Relaxed structures from a DFT study of the reaction O-H* + (O)2Al(OiPr)* → (O)3Al* + iPrOH (later ligand exchange; following O-H* + AlMe2(OiPr) → O-AlMe(OiPr)* + CH4 and then O-H* + O-AlMe(OiPr)* → (O)2Al(OiPr)* + CH4; the grafted Al is bonded to two O, one OH and one Si of the surface) on amorphous SiO2 with 4.1 OH per nm²

They can include metastable forms and reference structures, such as a clean host or a free molecule. Learned potentials proposed many of the starting structures, and made any amorphous part.

A slab (AlC3H17O61Si29), relaxed in r2SCAN+rVV10 with the first 34 atoms held:
111
Lattice="12.0481 0 0 -0.1842 12.0409 0 0 0 27.5" pbc="T T F"
H 6.495 8.504 6
H 1.397 2.37 6.221
H 5.891 4.253 6.189
H 11.44 11.547 6.236
O 0.269 11.59 6.618
O 0.771 2.226 6.933
O 8.161 3.645 7.092
H 10.634 4.226 7.212
Si 6.606 3.958 7.436
Si 6.571 8.685 7.449
Si 0.771 0.764 7.654
O 7.192 10.182 7.744
H 2.94 4.14 7.884
Si 9.444 3.98 8.027
O 5.941 2.668 8.148
O 7.549 7.546 8.092
O 5.076 8.57 8.086
O 2.237 0.405 8.21
O 6.488 5.182 8.481
O 9.145 0.083 8.704
O 11.695 0.874 8.784
O 9.067 5.368 8.81
O 3.884 10.753 8.875
O 9.703 2.679 8.951
Si 7.654 6.183 8.968
Si 7.948 10.878 9
Si 3.326 0.06 9.346
Si 10.2 1.178 9.301
Si 4.285 9.267 9.312
O 8.806 9.659 9.647
O 2.968 8.441 9.835
O 6.863 11.426 10.101
O 5.329 9.28 10.562
O 2.308 11.819 10.685
Si 3.021 4.292 9.331
O 3.027 5.887 9.482
O 4.474 1.164 9.665
Si 5.367 2.517 9.663
O 4.391 3.749 9.988
O 1.824 3.559 10.144
O 7.317 6.377 10.547
Si 2.844 7.025 10.582
O 6.554 2.663 10.769
O 10.404 1.101 10.893
Si 9.174 9.472 11.225
O 1.398 6.781 11.272
O 11.75 3.295 11.542
O 10.675 9.926 11.539
O 4.106 7.069 11.614
Si 1.314 3.291 11.662
O 8.976 7.95 11.696
Si 7.126 11.541 11.712
O 9.096 3.212 11.755
O 8.06 0.898 11.877
Si 10.49 2.366 11.902
Si 7.661 2.452 11.93
Si 4.957 8.427 11.926
Si 7.638 7.081 11.955
Si 1.985 0.251 12.137
O 8.152 10.366 12.111
O 1.919 1.882 12.224
O 0.327 11.7 12.319
O 6.406 8.006 12.468
O 1.725 4.551 12.623
Si 1.171 6.084 12.727
Si 11.478 10.473 12.825
O 5.924 11.559 12.813
O 4.073 9.318 12.931
O 7.905 6.131 13.247
O 11.691 6.109 13.274
O 2.7 11.584 13.284
O 10.771 1.793 13.382
O 7.169 2.723 13.441
O 0.272 9.222 13.4
O 1.992 7.093 13.715
O 10.499 11.139 13.945
Si 3.368 10.296 14.014
Si 10.362 0.628 14.416
Si 1.188 8.334 14.415
Si 5.925 11.535 14.475
O 8.751 0.695 14.554
Si 8.204 6.811 14.703
O 9.722 7.342 14.681
Si 7.657 1.908 14.786
Si 11.102 6.463 14.773
H 7.956 10.778 14.84
O 2.319 9.406 14.908
O 7.055 10.461 14.979
O 4.518 10.916 14.966
O 6.352 0.966 15.13
H 7.052 8.784 15.071
O 7.116 7.823 15.264
O 0.155 7.537 15.414
O 10.71 5.1 15.518
O 11.149 1.009 15.776
O 8.326 2.942 15.783
O 8.101 5.591 15.859
Al 9.367 4.254 16.291
H 7.245 5.542 16.301
H 11.022 0.49 16.571
H 0.151 3.712 17.643
O 9.579 4.132 17.966
H 10.892 5.671 18.404
C 11.849 3.777 18.676
C 10.619 4.667 18.767
H 11.599 2.77 19.021
H 0.615 4.162 19.293
C 10.112 4.788 20.194
H 9.226 5.423 20.232
H 9.84 3.8 20.572
H 10.875 5.215 20.847

A slab (AlH9O60Si29), relaxed in r2SCAN+rVV10 with the first 34 atoms held:
99
Lattice="12.0481 0 0 -0.1842 12.0409 0 0 0 27.5" pbc="T T F"
H 6.495 8.504 6
H 1.397 2.37 6.221
H 5.891 4.253 6.189
H 11.44 11.547 6.236
O 0.269 11.59 6.618
O 0.771 2.226 6.933
O 8.161 3.645 7.092
H 10.634 4.226 7.212
Si 6.606 3.958 7.436
Si 6.571 8.685 7.449
Si 0.771 0.764 7.654
O 7.192 10.182 7.744
H 2.94 4.14 7.884
Si 9.444 3.98 8.027
O 5.941 2.668 8.148
O 7.549 7.546 8.092
O 5.076 8.57 8.086
O 2.237 0.405 8.21
O 6.488 5.182 8.481
O 9.145 0.083 8.704
O 11.695 0.874 8.784
O 9.067 5.368 8.81
O 3.884 10.753 8.875
O 9.703 2.679 8.951
Si 7.654 6.183 8.968
Si 7.948 10.878 9
Si 3.326 0.06 9.346
Si 10.2 1.178 9.301
Si 4.285 9.267 9.312
O 8.806 9.659 9.647
O 2.968 8.441 9.835
O 6.863 11.426 10.101
O 5.329 9.28 10.562
O 2.308 11.819 10.685
Si 2.975 4.288 9.337
O 2.947 5.883 9.465
O 4.477 1.166 9.668
Si 5.356 2.53 9.683
O 4.359 3.752 9.983
O 1.776 3.569 10.171
O 7.285 6.51 10.49
Si 2.851 7.019 10.583
O 10.277 1.058 10.906
O 6.473 2.664 10.903
Si 9.262 9.506 11.189
O 1.436 6.8 11.343
O 10.768 9.995 11.4
O 4.178 6.994 11.532
O 11.71 3.177 11.614
Si 1.282 3.277 11.695
O 9.032 8.01 11.703
Si 7.091 11.428 11.709
O 9.005 3.109 11.848
Si 7.684 7.136 11.912
Si 4.97 8.377 11.902
Si 10.42 2.281 11.971
Si 7.56 2.422 12.093
O 8.291 10.433 12.09
Si 2.052 0.273 12.157
O 7.778 0.84 12.159
O 1.987 1.904 12.237
O 0.374 11.776 12.381
O 6.422 7.989 12.506
O 1.652 4.546 12.657
Si 11.537 10.487 12.732
O 5.879 11.064 12.712
Si 1.163 6.1 12.79
O 3.898 9.181 12.81
O 8.084 5.969 12.911
O 0.381 9.221 13.165
O 2.819 11.598 13.266
O 10.661 1.657 13.427
O 11.687 6.182 13.351
O 7.212 2.687 13.731
O 1.967 7.089 13.814
Si 3.35 10.208 13.939
O 10.494 11.016 13.873
Si 1.172 8.421 14.343
Si 8.581 5.857 14.447
H 7.993 10.017 14.393
Si 5.978 10.986 14.361
Si 10.377 0.469 14.472
O 9.264 4.381 14.67
O 8.795 0.568 14.816
O 9.653 7.012 14.819
O 6.22 0.471 14.895
Si 11.229 6.589 14.896
O 2.237 9.498 14.88
O 7.16 10.031 14.875
O 4.576 10.477 14.934
Si 7.461 1.45 14.955
Al 7.687 3.903 15.282
O 7.234 5.575 15.336
O 0.048 7.89 15.374
O 11.305 0.771 15.754
H 10.981 4.622 15.762
O 11.539 5.396 15.93
O 7.467 2.471 16.182
H 11.393 0.117 16.449

A slab (AlH9O60Si29), relaxed in r2SCAN+rVV10 with the first 34 atoms held:
99
Lattice="12.0481 0 0 -0.1842 12.0409 0 0 0 27.5" pbc="T T F"
H 6.495 8.504 6
H 1.397 2.37 6.221
H 5.891 4.253 6.189
H 11.44 11.547 6.236
O 0.269 11.59 6.618
O 0.771 2.226 6.933
O 8.161 3.645 7.092
H 10.634 4.226 7.212
Si 6.606 3.958 7.436
Si 6.571 8.685 7.449
Si 0.771 0.764 7.654
O 7.192 10.182 7.744
H 2.94 4.14 7.884
Si 9.444 3.98 8.027
O 5.941 2.668 8.148
O 7.549 7.546 8.092
O 5.076 8.57 8.086
O 2.237 0.405 8.21
O 6.488 5.182 8.481
O 9.145 0.083 8.704
O 11.695 0.874 8.784
O 9.067 5.368 8.81
O 3.884 10.753 8.875
O 9.703 2.679 8.951
Si 7.654 6.183 8.968
Si 7.948 10.878 9
Si 3.326 0.06 9.346
Si 10.2 1.178 9.301
Si 4.285 9.267 9.312
O 8.806 9.659 9.647
O 2.968 8.441 9.835
O 6.863 11.426 10.101
O 5.329 9.28 10.562
O 2.308 11.819 10.685
Si 2.973 4.288 9.337
O 2.947 5.883 9.464
O 4.477 1.166 9.667
Si 5.355 2.53 9.682
O 4.358 3.752 9.982
O 1.774 3.57 10.172
O 7.285 6.509 10.49
Si 2.851 7.019 10.582
O 10.274 1.056 10.906
O 6.473 2.665 10.9
Si 9.265 9.507 11.189
O 1.435 6.8 11.34
O 10.773 9.989 11.401
O 4.178 6.993 11.531
O 11.708 3.174 11.614
Si 1.279 3.276 11.695
O 9.031 8.011 11.702
Si 7.092 11.428 11.709
O 9.003 3.109 11.849
Si 7.685 7.136 11.91
Si 4.97 8.376 11.902
Si 10.417 2.279 11.971
Si 7.556 2.424 12.092
O 8.298 10.439 12.087
Si 2.052 0.27 12.158
O 7.772 0.842 12.169
O 1.986 1.903 12.239
O 0.374 11.775 12.382
O 6.423 7.985 12.505
O 1.644 4.547 12.658
Si 11.534 10.488 12.736
O 5.882 11.056 12.71
Si 1.159 6.103 12.788
O 3.899 9.18 12.809
O 8.092 5.965 12.904
O 0.373 9.223 13.182
O 11.682 6.188 13.346
O 2.82 11.596 13.266
O 10.653 1.66 13.431
O 7.199 2.698 13.727
O 1.963 7.089 13.813
Si 3.353 10.206 13.942
O 10.479 11.025 13.861
Si 8.568 5.867 14.448
Si 1.172 8.421 14.353
Si 5.983 10.986 14.36
Si 10.375 0.464 14.479
H 8.026 10.06 14.461
O 9.235 4.384 14.697
O 8.8 0.607 14.844
O 9.646 7.015 14.817
O 6.22 0.476 14.881
Si 11.224 6.592 14.892
O 2.245 9.491 14.883
O 7.164 10.037 14.885
O 4.582 10.475 14.932
Si 7.45 1.466 14.956
Al 7.637 3.922 15.272
O 7.205 5.599 15.317
O 0.054 7.875 15.384
H 10.872 4.653 15.723
O 11.326 0.582 15.772
O 11.5 5.37 15.907
O 7.428 2.493 16.18
H 11.307 1.368 16.319

A slab (AlH9O60Si29), relaxed in r2SCAN+rVV10 with the first 34 atoms held:
99
Lattice="12.0481 0 0 -0.1842 12.0409 0 0 0 27.5" pbc="T T F"
H 6.495 8.504 6
H 1.397 2.37 6.221
H 5.891 4.253 6.189
H 11.44 11.547 6.236
O 0.269 11.59 6.618
O 0.771 2.226 6.933
O 8.161 3.645 7.092
H 10.634 4.226 7.212
Si 6.606 3.958 7.436
Si 6.571 8.685 7.449
Si 0.771 0.764 7.654
O 7.192 10.182 7.744
H 2.94 4.14 7.884
Si 9.444 3.98 8.027
O 5.941 2.668 8.148
O 7.549 7.546 8.092
O 5.076 8.57 8.086
O 2.237 0.405 8.21
O 6.488 5.182 8.481
O 9.145 0.083 8.704
O 11.695 0.874 8.784
O 9.067 5.368 8.81
O 3.884 10.753 8.875
O 9.703 2.679 8.951
Si 7.654 6.183 8.968
Si 7.948 10.878 9
Si 3.326 0.06 9.346
Si 10.2 1.178 9.301
Si 4.285 9.267 9.312
O 8.806 9.659 9.647
O 2.968 8.441 9.835
O 6.863 11.426 10.101
O 5.329 9.28 10.562
O 2.308 11.819 10.685
Si 2.993 4.293 9.334
O 2.984 5.889 9.462
O 4.473 1.164 9.662
Si 5.36 2.52 9.673
O 4.368 3.746 9.986
O 1.784 3.592 10.164
O 7.308 6.47 10.514
Si 2.852 7.02 10.578
O 6.506 2.633 10.84
O 10.318 1.085 10.904
Si 9.227 9.491 11.203
O 1.423 6.798 11.311
O 10.711 10.025 11.457
O 11.716 3.238 11.592
O 4.158 7.012 11.556
Si 1.286 3.306 11.685
O 9.026 7.983 11.714
Si 7.095 11.459 11.706
O 9.016 3.147 11.825
Si 10.431 2.328 11.95
Si 7.674 7.115 11.939
Si 4.967 8.39 11.908
Si 7.576 2.42 12.047
Si 2.035 0.289 12.146
O 7.896 0.844 12.086
O 8.216 10.376 12.103
O 1.972 1.921 12.224
O 0.357 11.8 12.39
O 6.415 7.986 12.507
O 1.676 4.57 12.654
O 5.862 11.202 12.715
Si 1.177 6.123 12.774
O 3.93 9.225 12.822
Si 11.465 10.562 12.782
O 8.018 5.992 13.026
O 0.285 9.293 13.268
O 2.8 11.628 13.266
O 10.695 1.746 13.421
O 11.711 6.179 13.365
O 7.096 2.712 13.587
O 1.968 7.158 13.763
Si 3.369 10.255 13.94
O 10.419 11.16 13.891
H 7.969 10.136 14.317
Si 1.17 8.465 14.351
Si 5.97 11.138 14.368
Si 10.296 0.616 14.501
Si 8.568 5.929 14.54
O 8.74 0.871 14.842
O 9.711 7.036 14.82
O 6.182 0.609 14.918
Si 7.349 1.693 14.881
O 9.175 4.427 14.882
Si 11.277 6.592 14.91
O 2.255 9.53 14.874
O 7.182 10.208 14.865
O 4.581 10.571 14.936
O 0.111 7.866 15.417
O 7.316 5.838 15.612
H 11.025 4.603 15.747
Al 7.746 4.19 15.839
O 11.105 0.83 15.881
O 11.566 5.382 15.937
H 11.945 0.391 16.019
O 7.235 2.639 16.19
